Relaxed crystal structures

CoCuAl (P4mm), relaxed in r2SCAN:
{"group": "P4mm", "cell": {"a": 2.849, "c": 8.698}, "sites": [["Al", "1a", 0, 0, 0], ["Co", "1b", 0.5, 0.5, 0.1572], ["Al", "1a", 0, 0, 0.3193], ["Co", "1b", 0.5, 0.5, 0.4956], ["Cu", "1a", 0, 0, 0.6598], ["Cu", "1b", 0.5, 0.5, 0.8257]]}

Co3Cu2Be2Al2 (I4/mmm), relaxed in r2SCAN:
{"group": "I4/mmm", "cell": {"a": 2.725, "c": 25.04}, "sites": [["Co", "2a", 0, 0, 0], ["Al", "4e", 0, 0, 0.4414], ["Co", "4e", 0, 0, 0.1164], ["Be", "4e", 0, 0, 0.3368], ["Cu", "4e", 0, 0, 0.2172]]}

Co3Cu2Be2Al2 (I4/mmm), relaxed in PBEsol:
{"group": "I4/mmm", "cell": {"a": 2.718, "c": 25.017}, "sites": [["Co", "2a", 0, 0, 0], ["Al", "4e", 0, 0, 0.4411], ["Co", "4e", 0, 0, 0.1171], ["Be", "4e", 0, 0, 0.336], ["Cu", "4e", 0, 0, 0.2174]]}

Co4Cu3Be2Al3 (P4/mmm), relaxed in r2SCAN:
{"group": "P4/mmm", "cell": {"a": 2.764, "c": 16.716}, "sites": [["Al", "1a", 0, 0, 0], ["Co", "2h", 0.5, 0.5, 0.0859], ["Al", "2g", 0, 0, 0.1731], ["Co", "2h", 0.5, 0.5, 0.2595], ["Be", "2g", 0, 0, 0.3292], ["Cu", "2h", 0.5, 0.5, 0.4089], ["Cu", "1b", 0, 0, 0.5]]}

Co3Cu2Be3Si (I4mm), relaxed in r2SCAN:
{"group": "I4mm", "cell": {"a": 2.643, "c": 24.329}, "sites": [["Be", "2a", 0, 0, 0], ["Co", "2a", 0, 0, 0.553], ["Si", "2a", 0, 0, 0.1091], ["Co", "2a", 0, 0, 0.6635], ["Be", "2a", 0, 0, 0.2199], ["Co", "2a", 0, 0, 0.7687], ["Be", "2a", 0, 0, 0.3163], ["Cu", "2a", 0, 0, 0.8745], ["Cu", "2a", 0, 0, 0.4449]]}

Co3Cu2Be2Al2 (I4mm), relaxed in r2SCAN:
{"group": "I4mm", "cell": {"a": 2.73, "c": 25.005}, "sites": [["Be", "2a", 0, 0, 0], ["Co", "2a", 0, 0, 0.5459], ["Al", "2a", 0, 0, 0.1046], ["Co", "2a", 0, 0, 0.6624], ["Be", "2a", 0, 0, 0.211], ["Co", "2a", 0, 0, 0.7612], ["Al", "2a", 0, 0, 0.317], ["Cu", "2a", 0, 0, 0.8818], ["Cu", "2a", 0, 0, 0.446]]}

Co3Cu2Be2Ga2 (I4/mmm), relaxed in r2SCAN:
{"group": "I4/mmm", "cell": {"a": 2.663, "c": 26.734}, "sites": [["Co", "2a", 0, 0, 0], ["Be", "4e", 0, 0, 0.4544], ["Co", "4e", 0, 0, 0.094], ["Ga", "4e", 0, 0, 0.3486], ["Cu", "4e", 0, 0, 0.2183]]}

Co3Cu2Be2Ga2 (I4/mmm), relaxed in r2SCAN:
{"group": "I4/mmm", "cell": {"a": 2.724, "c": 25.48}, "sites": [["Co", "2a", 0, 0, 0], ["Ga", "4e", 0, 0, 0.44], ["Co", "4e", 0, 0, 0.1183], ["Be", "4e", 0, 0, 0.3348], ["Cu", "4e", 0, 0, 0.2179]]}

Fe2CoCu2Al4 (I4/mmm), relaxed in r2SCAN:
{"group": "I4/mmm", "cell": {"a": 2.877, "c": 25.703}, "sites": [["Co", "2a", 0, 0, 0], ["Al", "4e", 0, 0, 0.4446], ["Fe", "4e", 0, 0, 0.1104], ["Al", "4e", 0, 0, 0.3374], ["Cu", "4e", 0, 0, 0.2214]]}
